Relaxed structures from a DFT study of the reaction P=O + H2O → P(OH)-OH of one molecule with one P=O bond in phosphosilicate glass with one P to eight Si (modelled as Si32P4O74)

They can include metastable forms, forms that only their symmetry keeps from distorting, and reference structures, such as a clean host or a free molecule. Many lattices were held, and may come from another functional. Learned potentials proposed many of the starting structures, and made any amorphous part.

A cell of the film after the gas was taken out (74 O, 4 P and 32 Si atoms), relaxed in r2SCAN+rVV10:
110
Lattice="11.5615 0.1275 0.0346 0.1273 11.7925 -0.2104 0.0342 -0.2102 11.7808" pbc="T T T"
O 10.031 3.007 0.43
O 9.357 8.439 0.387
O 5.127 10.642 0.401
O 1.461 10.726 0.922
O 3.554 3.834 1.218
O 10.845 6.577 1.376
O 1.44 5.376 1.532
O 5.618 8.206 1.591
Si 4.901 9.668 1.66
Si 9.659 7.671 1.764
Si 9.78 3.349 1.982
O 3.359 9.372 2
O 8.378 4.135 2.125
Si 2.926 5.014 2.143
O 3.82 6.355 2.159
O 8.44 6.789 2.307
Si 2.038 10.227 2.329
O 11.02 4.301 2.446
P 0.125 5.605 2.362
O 6.233 5.667 2.599
Si 5.252 6.961 2.595
O 7.904 10.393 2.618
O 9.785 1.969 2.8
Si 7.806 5.44 2.907
O 5.392 10.586 2.929
O 10.083 8.611 2.975
O 0.984 9.273 3.072
O 10.617 11.171 3.061
O 2.405 11.498 3.261
P 6.82 10.732 3.527
O 2.665 4.554 3.641
Si 11.04 9.705 3.62
O 0.264 6.196 3.684
Si 10.314 0.863 3.861
O 5.299 7.637 4.072
O 6.706 0.413 4.269
O 0.229 1.194 4.291
O 2.693 2.132 4.391
Si 1.795 0.804 4.537
O 8.133 5.222 4.474
O 6.719 9.844 4.819
Si 2.385 3.63 4.917
O 9.214 0.797 5.066
O 7.466 2.795 5.174
O 11.005 9.7 5.244
Si 7.673 1.209 5.316
Si 5.816 8.555 5.29
O 0.901 3.697 5.548
Si 8.318 4.111 5.651
O 9.874 3.68 5.777
O 1.919 9.089 5.893
O 3.433 4.112 6.046
O 1.969 0.303 6.064
O 4.541 9.069 6.137
O 6.828 7.716 6.213
O 3.286 6.783 6.272
Si 0.45 9.461 6.479
Si 11.257 3.342 6.56
Si 3.159 8.363 6.622
O 7.093 0.687 6.774
O 11.489 1.801 7.017
O 7.683 4.748 6.989
Si 3.624 5.381 7.013
O 0.42 10.853 7.331
Si 0.995 0.518 7.353
O 9.205 7.634 7.35
O 5.152 5.351 7.499
O 11.638 8.395 7.544
Si 7.636 7.874 7.598
O 8.652 2.265 7.912
O 11.303 4.197 7.912
P 7.646 1.231 8.136
Si 6.636 5.267 8.1
O 2.922 8.568 8.202
O 7.423 9.322 8.247
O 2.618 5.248 8.264
Si 10.422 7.793 8.403
O 1.918 0.945 8.622
O 7.082 6.738 8.607
O 8.059 -0.041 8.917
O 6.408 1.766 8.961
O 10.745 6.399 9.112
Si 11.107 4.859 9.339
O 6.622 4.356 9.422
Si 7.438 10.456 9.377
O 10.031 8.774 9.609
O 5.91 10.792 9.702
Si 2.334 5.416 9.838
Si 2.627 8.49 9.781
O 10.18 1.601 10.035
Si 6.58 2.929 10.126
Si 2.25 0.827 10.204
O 9.885 4.154 10.178
O 0.92 4.688 10.164
O 2.283 6.982 10.228
O 1.414 9.447 10.26
O 3.576 11.575 10.285
O 4.016 8.979 10.457
Si 4.659 10.454 10.645
P 9.576 2.712 10.738
O 3.534 4.717 10.658
O 8.2 10.104 10.748
O 2.742 2.229 10.847
O 0.93 0.254 10.925
O 7.998 2.69 10.904
Si 9.613 9.368 11.045
O 5.328 2.821 11.133
Si 0.775 10.56 11.27
Si 3.796 3.313 11.417
O 10.765 10.396 11.505

A cell of the film with the gas or its products, at a minimum along the reaction's path (2 H, 75 O, 4 P and 32 Si atoms), relaxed in r2SCAN+rVV10:
113
Lattice="12.0731 -0.0934 -0.0073 -0.094 11.4388 0.0469 -0.0072 0.0464 11.8446" pbc="T T T"
H 10.842 7.65 0.044
O 3.035 1.04 0.117
O 0.395 0.619 0.173
Si 4.133 5.901 0.192
O 5.574 1.676 0.286
O 1.324 3.06 0.365
O 9.932 10.996 0.422
Si 7.145 1.414 0.452
O 7.668 4.8 0.516
Si 8.55 10.171 0.467
O 7.322 11.241 0.505
Si 1.614 1.498 0.695
Si 1.464 4.603 0.743
P 7.002 6.055 0.822
O 4.034 9.845 0.758
O 9.999 2.692 0.851
O 3.023 4.987 0.925
O 10.434 7.672 0.919
O 5.464 5.935 1.143
H 11.193 7.725 1.531
O 7.625 2.157 1.824
O 8.469 9.345 1.851
O 7.607 6.788 2.075
O 5.972 8.721 2.124
Si 9.132 2.606 2.229
O 0.703 4.833 2.18
Si 4.621 9.561 2.216
O 1.618 1.255 2.284
O 0.686 7.394 2.431
Si 7.462 8.343 2.586
O 4.898 10.978 2.979
O 9.375 3.989 3.061
P 0.563 6.096 3.09
O 3.583 8.679 3.109
O 9.59 1.441 3.247
Si 1.099 0.372 3.509
O 11.514 11.336 3.561
O 1.763 10.411 3.681
O 11.253 5.79 3.778
Si 10.247 0.373 4.237
O 1.671 5.841 4.177
O 7.673 8.484 4.187
Si 10.303 4.541 4.256
Si 2.77 9.367 4.335
O 9.161 10.591 4.608
Si 5.048 11.102 4.59
O 1.483 1.318 4.758
O 11.319 3.41 4.838
O 4.79 1.207 4.965
O 6.541 10.731 5.037
Si 7.872 9.799 5.144
O 1.992 8.262 5.224
O 3.895 10.15 5.238
O 4.022 6.654 5.346
Si 2.389 6.699 5.363
O 9.387 5.047 5.494
O 10.614 1.039 5.677
Si 11.189 2.466 6.164
O 5.094 3.326 6.152
Si 1.682 1.401 6.329
P 4.67 1.845 6.389
O 6.097 5.657 6.608
Si 5.011 6.843 6.632
O 3.143 1.991 6.676
O 1.869 6.023 6.74
O 5.824 8.213 6.734
O 8.05 9.412 6.717
O 7.629 3.566 6.834
O 0.54 2.363 6.92
Si 9.06 4.309 6.906
O 1.484 11.297 6.933
Si 6.158 4.132 7.111
O 10.183 3.181 7.196
O 5.417 1.171 7.443
Si 6.88 8.934 7.743
O 4.058 6.792 7.947
O 9.048 5.352 8.126
Si 2.691 5.943 8.139
O 3.489 10.504 8.096
P 2.005 10.899 8.354
O 3.126 4.439 8.538
O 6.111 10.154 8.465
O 5.737 4.035 8.66
O 1.245 9.56 8.668
O 7.429 7.968 8.927
Si 4.716 10.433 9.201
O 1.913 0.505 9.316
O 11.397 5.592 9.282
O 1.835 6.58 9.326
Si 4.378 4.114 9.537
Si 9.809 5.391 9.554
O 4.833 0.251 10.131
Si 0.464 6.418 10.147
O 4.317 9.136 10.105
Si 0.622 9.393 10.201
O 4.043 2.75 10.264
O 9.663 4.002 10.338
O 9.25 6.705 10.319
O 11.509 10.373 10.311
Si 8.053 7.785 10.415
O -0.044 7.935 10.4
O 10.526 1.474 10.453
O 4.53 5.32 10.608
O 8.441 9.236 11.01
Si 4.349 1.424 11.114
O 8.016 2.073 11.069
Si 9.546 2.607 11.121
Si 11.147 0.173 11.206
O 1.887 9.456 11.207
Si 3.415 8.963 11.432
O 0.743 5.6 11.504
O 6.965 7.159 11.487
O 3.497 7.415 11.87

A cell of the film with the gas or its products, at a minimum along the reaction's path (2 H, 75 O, 4 P and 32 Si atoms), relaxed in r2SCAN+rVV10:
113
Lattice="12.0731 -0.0934 -0.0073 -0.094 11.4388 0.0469 -0.0072 0.0464 11.8446" pbc="T T T"
H 10.896 7.743 0.033
O 3.032 1.037 0.116
O 0.393 0.61 0.182
Si 4.136 5.89 0.189
O 5.571 1.672 0.285
O 1.318 3.056 0.359
O 9.918 11.01 0.424
Si 7.143 1.406 0.451
O 7.674 4.795 0.523
Si 8.549 10.167 0.473
O 7.314 11.233 0.502
Si 1.611 1.495 0.695
Si 1.462 4.599 0.741
P 7.003 6.049 0.822
O 4.037 9.835 0.751
O 9.995 2.689 0.855
O 3.023 4.977 0.919
O 10.507 7.915 0.9
O 5.466 5.925 1.143
H 11.26 7.841 1.518
O 7.619 2.151 1.823
O 8.446 9.354 1.863
O 7.613 6.789 2.069
O 5.954 8.696 2.142
Si 9.124 2.604 2.231
O 0.706 4.824 2.182
Si 4.609 9.551 2.215
O 1.621 1.258 2.286
O 0.691 7.384 2.423
Si 7.451 8.339 2.594
O 4.892 10.966 2.979
O 9.367 3.99 3.06
P 0.562 6.09 3.087
O 3.556 8.678 3.098
O 9.579 1.444 3.256
Si 1.096 0.382 3.514
O 11.511 11.349 3.562
O 1.756 10.42 3.698
O 11.248 5.789 3.769
Si 10.243 0.376 4.242
O 1.665 5.836 4.18
O 7.67 8.478 4.194
Si 10.299 4.542 4.255
Si 2.76 9.363 4.336
O 9.161 10.59 4.613
Si 5.045 11.09 4.59
O 1.481 1.331 4.76
O 11.314 3.411 4.836
O 4.779 1.193 4.967
O 6.54 10.727 5.037
Si 7.872 9.796 5.147
O 1.98 8.257 5.224
O 3.898 10.13 5.237
O 4.017 6.657 5.345
Si 2.385 6.697 5.364
O 9.387 5.053 5.495
O 10.612 1.042 5.681
O 5.101 3.316 6.143
Si 11.189 2.47 6.166
Si 1.682 1.408 6.331
P 4.669 1.838 6.389
O 6.094 5.651 6.598
Si 5.011 6.839 6.63
O 3.145 1.995 6.679
O 1.869 6.017 6.741
O 5.827 8.206 6.739
O 8.05 9.411 6.72
O 7.633 3.567 6.831
O 0.539 2.369 6.923
Si 9.062 4.314 6.908
O 1.483 11.303 6.932
Si 6.16 4.127 7.103
O 10.186 3.188 7.198
O 5.417 1.167 7.443
Si 6.882 8.928 7.746
O 4.06 6.783 7.946
O 9.047 5.355 8.131
Si 2.694 5.932 8.137
O 3.488 10.505 8.094
P 2.004 10.902 8.353
O 3.13 4.428 8.533
O 6.111 10.147 8.467
O 5.739 4.029 8.653
O 1.242 9.564 8.666
O 7.437 7.963 8.93
Si 4.714 10.425 9.2
O 1.913 0.507 9.317
O 11.398 5.576 9.284
O 1.841 6.562 9.33
Si 4.382 4.104 9.532
Si 9.809 5.386 9.559
O 4.831 0.239 10.135
Si 0.465 6.409 10.143
O 4.312 9.126 10.098
Si 0.62 9.39 10.198
O 4.047 2.739 10.257
O 9.658 3.997 10.341
O 9.257 6.7 10.332
O 11.506 10.368 10.317
Si 8.057 7.78 10.419
O -0.045 7.928 10.374
O 10.532 1.474 10.456
O 4.535 5.308 10.606
O 8.439 9.229 11.018
Si 4.347 1.416 11.113
O 8.016 2.065 11.07
Si 9.545 2.601 11.124
Si 11.144 0.168 11.212
O 1.884 9.442 11.205
Si 3.414 8.952 11.428
O 0.736 5.604 11.511
O 6.964 7.148 11.483
O 3.5 7.404 11.867

A cell of the film with the gas or its products, at a minimum along the reaction's path (2 H, 75 O, 4 P and 32 Si atoms), relaxed in r2SCAN+rVV10:
113
Lattice="12.0731 -0.0934 -0.0073 -0.094 11.4388 0.0469 -0.0072 0.0464 11.8446" pbc="T T T"
O 3.061 1.069 0.096
O 0.422 0.592 0.196
O 5.602 1.704 0.249
Si 4.1 5.923 0.155
O 1.313 3.051 0.369
O 7.67 4.854 0.447
Si 8.549 10.192 0.41
O 9.939 11.002 0.38
Si 7.167 1.446 0.466
O 7.339 11.264 0.566
Si 1.638 1.5 0.695
Si 1.471 4.607 0.698
O 4.025 9.877 0.739
P 6.97 6.09 0.763
O 10.025 2.716 0.888
O 3.035 4.973 0.895
O 5.446 5.954 1.093
H 10.477 5.864 1.621
O 11.171 6.535 1.71
O 8.57 9.236 1.722
O 7.637 2.216 1.829
O 7.586 6.8 2.029
H 0.302 8.173 1.974
O 0.702 4.913 2.098
O 6.015 8.817 2.052
Si 4.636 9.617 2.191
O 1.662 1.252 2.285
Si 9.146 2.651 2.26
Si 7.477 8.365 2.522
O 0.874 7.695 2.598
P 0.274 6.239 2.862
O 4.901 11.039 2.945
O 9.421 4.056 3.059
O 3.628 8.73 3.105
O 9.571 1.493 3.297
O 11.604 -0.059 3.484
Si 1.107 0.39 3.508
O 1.751 10.416 3.681
O 11.249 5.834 3.964
O 1.547 6.003 3.96
O 7.68 8.526 4.116
Si 10.252 0.396 4.244
Si 10.299 4.57 4.33
Si 2.786 9.387 4.338
O 9.167 10.601 4.574
Si 5.047 11.153 4.558
O 1.461 1.335 4.764
O 4.779 1.252 4.936
O 11.272 3.394 4.882
O 6.547 10.775 4.984
Si 7.862 9.825 5.1
O 3.97 6.621 5.21
Si 2.313 6.681 5.192
O 2.03 8.291 5.242
O 3.901 10.208 5.219
O 9.335 5.026 5.548
O 10.619 1.013 5.702
O 5.033 3.357 6.128
Si 11.157 2.453 6.205
Si 1.655 1.41 6.336
P 4.648 1.868 6.369
O 6.068 5.676 6.506
Si 4.943 6.835 6.502
O 1.836 5.945 6.575
O 3.124 1.979 6.679
O 5.764 8.209 6.656
O 8.005 9.403 6.664
O 7.567 3.555 6.84
O 0.517 2.365 6.947
Si 9.004 4.275 6.95
O 1.443 11.303 6.933
Si 6.106 4.171 7.066
O 10.126 3.141 7.234
O 5.418 1.198 7.409
Si 6.819 8.918 7.673
O 3.993 6.765 7.818
Si 2.611 5.934 8
O 3.466 10.536 8.076
O 8.973 5.31 8.178
P 1.98 10.912 8.349
O 6.071 10.143 8.413
O 3.038 4.455 8.515
O 5.67 4.114 8.611
O 1.242 9.566 8.672
O 7.389 7.966 8.866
O 1.744 6.638 9.146
Si 4.695 10.454 9.172
O 1.892 0.519 9.312
O 11.342 5.64 9.254
Si 4.314 4.165 9.491
Si 9.775 5.416 9.577
O 4.843 0.279 10.098
Si 0.452 6.444 10.082
O 4.289 9.165 10.088
O 4.05 2.791 10.24
Si 0.611 9.393 10.198
O 9.207 6.737 10.332
O 11.512 10.393 10.29
O 9.691 4.044 10.404
Si 8.01 7.822 10.356
O -0.041 7.943 10.436
O 10.585 1.522 10.475
O 4.478 5.379 10.554
O 8.405 9.286 10.932
Si 4.366 1.461 11.08
O 8.068 2.066 11.088
Si 11.18 0.192 11.195
Si 9.587 2.632 11.152
O 1.866 9.485 11.222
O 0.842 5.562 11.369
Si 3.398 8.992 11.422
O 6.927 7.219 11.451
O 3.462 7.443 11.868

A cell of the film after the reaction (2 H, 75 O, 4 P and 32 Si atoms), relaxed in r2SCAN+rVV10:
113
Lattice="12.0731 -0.0934 -0.0073 -0.094 11.4388 0.0469 -0.0072 0.0464 11.8446" pbc="T T T"
O 0.311 0.713 0.11
Si 4.036 5.934 0.178
O 5.506 1.604 0.259
O 9.89 10.992 0.329
Si 7.078 1.346 0.399
O 7.551 4.799 0.428
Si 8.526 10.143 0.355
O 7.272 11.169 0.457
O 1.275 3.099 0.555
Si 1.569 1.519 0.673
P 6.913 6.067 0.743
O 9.915 2.671 0.754
Si 1.385 4.678 0.836
O 3.943 9.867 0.773
O 2.967 5.032 0.959
O 5.391 5.999 1.101
O 8.569 9.21 1.685
O 7.576 2.062 1.774
O 0.711 7.272 1.759
H 0.589 8.218 1.941
O 7.56 6.783 1.994
O 6.013 8.829 1.993
Si 9.087 2.519 2.148
O 1.679 1.068 2.21
O 0.602 5.033 2.206
Si 4.64 9.625 2.19
Si 7.462 8.349 2.482
O 4.927 11.062 2.91
O 9.268 3.881 3.008
O 9.615 1.332 3.107
P 0.39 6.424 3.082
O 3.704 8.734 3.186
Si 1.138 0.291 3.482
O 11.553 11.255 3.508
O 11.038 5.796 3.582
O 0.064 7.88 3.845
O 1.801 10.342 3.752
O 1.663 6.091 4.003
Si 10.231 4.507 4.138
O 7.657 8.523 4.08
Si 10.286 0.328 4.154
Si 2.913 9.426 4.436
H 11.421 7.727 4.481
Si 5.131 11.245 4.509
O 9.235 10.526 4.567
O 1.487 1.31 4.68
O 11.302 3.437 4.738
O 4.887 1.354 4.869
O 6.631 10.843 4.91
Si 7.882 9.819 5.063
O 4.003 10.332 5.242
O 4.054 6.51 5.259
Si 2.427 6.715 5.294
O 9.32 5.002 5.397
O 2.271 8.327 5.419
O 10.627 1.056 5.566
Si 11.192 2.487 6.06
O 5.063 3.398 6.186
Si 1.681 1.401 6.253
P 4.684 1.896 6.33
O 3.15 1.976 6.582
O 6.146 5.692 6.622
O 1.852 5.969 6.622
Si 4.992 6.813 6.561
O 5.753 8.222 6.633
O 7.991 9.405 6.634
O 0.543 2.382 6.819
O 7.611 3.55 6.846
Si 9.044 4.297 6.834
O 1.457 11.298 6.864
O 10.181 3.178 7.104
Si 6.163 4.168 7.132
O 5.424 1.174 7.357
Si 6.812 8.924 7.652
O 4.007 6.787 7.856
O 9.059 5.372 8.03
Si 2.638 5.93 8.049
O 3.441 10.487 8.053
P 1.959 10.9 8.295
O 6.056 10.134 8.405
O 3.104 4.443 8.485
O 1.196 9.566 8.623
O 5.732 4.104 8.68
O 7.369 7.944 8.827
O 1.867 0.527 9.235
O 1.757 6.574 9.215
Si 4.669 10.434 9.151
O 11.344 5.583 9.273
Si 4.342 4.162 9.512
Si 9.758 5.379 9.49
O 4.79 0.278 10.045
Si 0.432 6.404 10.121
O 4.284 9.168 10.104
O 4.05 2.787 10.231
O 9.543 3.976 10.239
Si 0.579 9.383 10.158
O 10.439 1.465 10.345
O 9.171 6.674 10.273
Si 7.988 7.768 10.316
O 11.484 10.386 10.26
O -0.059 7.926 10.397
O 4.433 5.366 10.589
O 8.423 9.219 10.89
Si 4.296 1.434 11.046
O 7.93 2.014 11.007
Si 9.451 2.583 11.028
Si 11.103 0.2 11.122
O 1.837 9.505 11.174
O 0.75 5.527 11.421
O 6.901 7.184 11.415
Si 3.359 9 11.416
O 2.941 1.122 11.836
O 3.41 7.453 11.846

A cell of the film with the gas or its products, at a minimum along the reaction's path (2 H, 75 O, 4 P and 32 Si atoms), relaxed in r2SCAN+rVV10:
113
Lattice="12.1253 0.0608 -0.2685 0.059 11.2453 0.1404 -0.2671 0.1407 11.6367" pbc="T T T"
O 11.223 3.614 0.047
Si 11.031 7.231 0.048
O 3.079 10.464 0.114
Si 6.462 8.014 0.264
O 5.053 8.801 0.3
Si 9.083 9.684 0.285
O 7.13 2.14 0.529
O 5.456 0.126 0.558
O 7.656 9.025 0.668
Si 3.492 3.142 0.785
Si 4.455 10.172 0.892
O 0.924 0.146 1.264
O 6.312 6.766 1.273
O 2.732 2.001 1.631
O 11.037 6.783 1.606
O 9.661 10.439 1.57
O 4.3 4.087 1.811
Si 7.605 2.403 2.07
O 8.484 3.76 2.285
Si 1.549 1.174 2.354
O 1.728 6.435 2.49
O 4.225 9.999 2.472
O 8.523 1.226 2.66
O 0.366 2.109 2.915
O 6.232 2.63 2.935
Si 5.981 6.772 2.861
Si 9.176 10.974 3.012
Si 5.212 3.876 3.116
P 10.592 6.993 3.083
O 9.525 5.909 3.339
O 4.576 7.504 3.262
O 6.013 5.254 3.382
O 10.17 8.332 3.438
O 2.222 0.415 3.598
Si 9.227 4.325 3.607
O 7.172 7.599 3.56
O 7.925 10.16 3.598
P 1.197 5.932 3.735
O 10.657 3.628 3.832
Si 4.348 9.042 3.767
O 1.076 4.396 3.888
O 11.881 6.518 3.887
O 10.432 10.962 4.016
Si 0.064 3.118 4.119
O 4.253 3.625 4.394
Si 7.211 8.983 4.395
O 5.66 9.43 4.648
O 3.022 9.3 4.659
O 8.3 4.139 4.91
O 2.063 6.391 4.988
Si 2.224 10.675 5.007
O 0.689 10.346 5.354
Si 11.234 10.617 5.366
O 0.423 2.457 5.544
O 7.982 8.673 5.762
Si 4.478 3.856 5.973
O 2.905 0.163 6.103
O 10.907 0.679 6.143
O 6.022 4.151 6.289
Si 7.604 4.53 6.319
O 10.772 9.348 6.26
O 3.628 5.183 6.468
H 11.49 5.478 6.542
P 2.199 5.804 6.456
O 10.588 5.849 6.479
Si 11.756 1.966 6.577
O 7.764 6.106 6.602
O 3.855 2.59 6.717
O 1.103 4.915 6.834
Si 7.913 7.656 7.001
Si 3.755 1.037 7.144
O 10.75 3.057 7.191
O 5.245 0.469 7.342
O 2.328 7.093 7.315
H 10.401 6.193 7.363
O 8.213 3.629 7.521
O 6.599 8.065 7.816
Si 10.424 9.053 7.806
O 9.235 7.949 7.897
O 0.647 1.431 7.99
Si 9.549 3.119 8.256
O 7.633 11.214 8.366
O 3.084 0.987 8.621
O 11.659 8.433 8.645
O 10.087 10.435 8.564
Si 6.099 11.345 8.836
Si 2.786 7.246 8.9
O 4.32 7.617 8.88
O 9.376 1.701 9.011
Si 1.757 1.775 9.093
O 2 3.362 9.146
Si 5.731 8.329 9.116
Si 8.99 11.396 9.219
O 9.915 4.236 9.383
O 5.561 9.919 9.388
O 2.512 5.848 9.624
O 1.984 8.417 9.638
O 5.937 1.233 9.859
Si 1.688 4.577 10.146
O 0.091 4.939 10.113
Si 0.489 8.664 10.181
O 6.445 7.634 10.394
O 1.321 1.308 10.566
P 10.847 4.662 10.551
O 8.693 10.912 10.735
O 0.389 10.16 10.77
O 10.229 6.074 10.859
Si 5.584 1.611 11.396
O 4.298 2.608 11.401
O 0.112 7.656 11.401
O 9.791 8.618 11.435
O 2.167 4.195 11.628
Si 1.323 11.197 11.582

A cell of the film with the gas or its products, at a minimum along the reaction's path (2 H, 75 O, 4 P and 32 Si atoms), relaxed in r2SCAN+rVV10:
113
Lattice="12.1253 0.0608 -0.2685 0.059 11.2453 0.1404 -0.2671 0.1407 11.6367" pbc="T T T"
O 11.338 3.371 -0.025
O 3.05 10.403 0.186
Si 11.048 7.214 0.275
Si 6.448 7.961 0.292
O 5.031 8.736 0.339
Si 9.091 9.607 0.3
O 5.426 0.069 0.577
O 7.058 2.1 0.571
O 7.631 9 0.653
Si 3.459 3.125 0.787
Si 4.439 10.109 0.933
O 0.898 0.125 1.312
O 6.324 6.735 1.328
O 2.658 2.023 1.643
O 9.659 10.301 1.632
O 4.295 4.025 1.829
O 11.106 7.169 1.871
Si 7.531 2.322 2.115
O 8.435 3.645 2.323
Si 1.526 1.158 2.394
O 2.057 6.146 2.373
O 4.247 9.955 2.522
O 8.438 1.116 2.661
O 9.673 5.724 2.932
Si 5.964 6.714 2.904
O 0.349 2.049 3.028
O 6.174 2.555 3.008
Si 9.126 10.894 3.031
Si 5.171 3.824 3.157
O 4.569 7.465 3.301
O 5.99 5.193 3.402
P 10.716 6.803 3.444
O 2.257 0.395 3.609
Si 9.233 4.276 3.58
P 1.433 5.88 3.648
O 7.89 10.052 3.62
O 7.149 7.506 3.661
O 10.113 8.22 3.721
Si 4.318 8.993 3.813
O 10.598 3.483 3.911
O 0.967 4.416 3.873
O 0.194 6.751 4.05
O 10.365 10.892 4.061
Si 0.039 3.105 4.189
O 4.215 3.637 4.451
Si 7.157 8.915 4.454
H 9.889 8.302 4.669
O 2.972 9.265 4.675
O 5.619 9.365 4.73
O 8.298 4.221 4.901
O 2.385 6.232 4.888
O 10.469 6.241 5.02
Si 2.216 10.67 5.026
O 0.662 10.423 5.381
Si 11.213 10.697 5.411
H 11.279 6.117 5.547
O 0.453 2.531 5.644
O 8.005 8.633 5.791
Si 4.487 3.822 6.033
O 2.915 0.121 6.129
O 10.844 0.79 6.12
O 6.028 4.196 6.311
Si 7.621 4.538 6.336
O 10.764 9.407 6.303
P 2.216 5.814 6.417
Si 11.744 2.02 6.645
O 3.545 5.029 6.649
O 3.982 2.493 6.745
O 0.94 5.153 6.683
O 7.852 6.092 6.683
Si 7.936 7.645 7.069
Si 3.776 0.963 7.187
O 2.41 7.125 7.245
O 10.797 3.132 7.325
O 5.231 0.322 7.409
O 8.248 3.628 7.527
O 6.595 8.026 7.85
O 9.241 8.01 7.944
Si 10.433 9.1 7.871
O 0.598 1.337 8.024
Si 9.555 3.175 8.359
O 7.66 11.222 8.434
O 3.06 0.974 8.642
O 10.129 10.505 8.597
O 11.655 8.448 8.684
Si 2.771 7.228 8.868
O 4.302 7.622 8.91
Si 6.121 11.286 8.9
Si 8.956 0.182 9.149
Si 1.712 1.724 9.118
O 9.369 1.745 9.094
O 1.868 3.325 9.128
Si 5.734 8.273 9.165
O 9.865 4.314 9.495
O 2.481 5.795 9.516
O 5.639 9.858 9.49
O 1.951 8.348 9.665
O 5.912 1.197 9.89
Si 1.647 4.567 10.126
O 0.065 4.989 10.183
Si 0.466 8.606 10.249
O 6.416 7.534 10.435
O 1.322 1.251 10.6
P 10.875 4.602 10.666
O 0.376 10.107 10.835
O 8.746 10.893 10.793
O 10.291 5.924 11.268
Si 5.534 1.562 11.422
O 4.242 2.545 11.412
O 9.762 8.525 11.434
O 0.082 7.609 11.467
O 2.193 4.202 11.588
Si 1.303 11.154 11.636

A cell of the film after the reaction (2 H, 75 O, 4 P and 32 Si atoms), relaxed in r2SCAN+rVV10:
113
Lattice="12.1253 0.0608 -0.2685 0.059 11.2453 0.1404 -0.2671 0.1407 11.6367" pbc="T T T"
O 11.37 3.368 -0.04
O 3.052 10.408 0.207
Si 11.057 7.209 0.28
Si 6.444 7.959 0.286
O 5.03 8.74 0.343
Si 9.093 9.599 0.301
O 5.438 0.072 0.567
O 7.056 2.117 0.569
O 7.632 8.99 0.649
Si 3.447 3.131 0.793
Si 4.45 10.117 0.939
O 0.886 0.12 1.312
O 6.317 6.726 1.315
O 2.625 2.039 1.641
O 9.657 10.293 1.634
O 4.284 4.022 1.841
O 11.116 7.154 1.876
Si 7.532 2.325 2.115
O 8.444 3.639 2.337
Si 1.507 1.158 2.393
O 2.036 6.162 2.371
O 4.28 9.971 2.532
O 8.434 1.11 2.648
O 9.651 5.734 2.939
Si 5.96 6.712 2.892
O 0.318 2.03 3.034
O 6.175 2.556 3.007
Si 9.121 10.89 3.03
Si 5.17 3.822 3.161
O 4.567 7.468 3.287
O 5.985 5.194 3.402
P 10.701 6.804 3.447
O 2.255 0.402 3.603
Si 9.23 4.283 3.595
P 1.429 5.862 3.647
O 7.149 7.507 3.641
O 7.883 10.053 3.623
O 10.124 8.236 3.703
Si 4.325 8.993 3.813
O 10.614 3.523 3.93
O 1.013 4.381 3.861
O 0.167 6.687 4.072
O 10.355 10.895 4.066
Si 0.046 3.101 4.193
O 4.218 3.628 4.457
Si 7.158 8.906 4.452
H 9.879 8.32 4.646
O 2.971 9.268 4.661
O 5.621 9.346 4.746
O 8.297 4.221 4.916
O 2.377 6.232 4.884
O 10.417 6.281 5.034
Si 2.215 10.672 5.017
O 0.661 10.423 5.369
Si 11.213 10.695 5.409
O 0.458 2.519 5.645
H 11.222 6.144 5.564
O 8.021 8.61 5.777
Si 4.483 3.818 6.039
O 2.915 0.118 6.123
O 10.848 0.783 6.125
O 6.028 4.169 6.322
O 10.771 9.402 6.302
Si 7.615 4.528 6.352
P 2.217 5.81 6.413
Si 11.746 2.016 6.647
O 3.56 5.045 6.642
O 0.954 5.128 6.683
O 7.825 6.084 6.706
O 3.951 2.499 6.753
Si 7.941 7.64 7.068
Si 3.768 0.963 7.186
O 2.396 7.124 7.239
O 10.794 3.132 7.313
O 5.232 0.34 7.405
O 8.248 3.62 7.541
O 6.611 8.065 7.847
O 9.254 7.992 7.936
Si 10.438 9.091 7.869
O 0.592 1.342 8.037
Si 9.563 3.17 8.361
O 7.659 11.24 8.438
O 3.053 0.958 8.642
O 10.121 10.492 8.595
O 11.663 8.445 8.684
Si 2.778 7.23 8.858
O 4.305 7.643 8.877
Si 6.118 11.305 8.899
Si 1.714 1.721 9.124
O 9.389 1.739 9.098
O 1.884 3.321 9.135
Si 8.959 0.179 9.15
Si 5.734 8.294 9.155
O 9.881 4.312 9.491
O 2.506 5.792 9.505
O 5.635 9.877 9.491
O 1.958 8.34 9.669
O 5.907 1.221 9.885
Si 1.662 4.573 10.12
O 0.08 5 10.169
Si 0.473 8.603 10.25
O 6.404 7.543 10.424
O 1.328 1.25 10.608
P 10.895 4.602 10.658
O 0.387 10.105 10.832
O 8.748 10.886 10.794
O 10.306 5.918 11.268
Si 5.532 1.574 11.422
O 4.232 2.546 11.424
O 9.766 8.517 11.44
O 0.089 7.61 11.471
O 2.198 4.22 11.588
Si 1.305 11.152 11.641
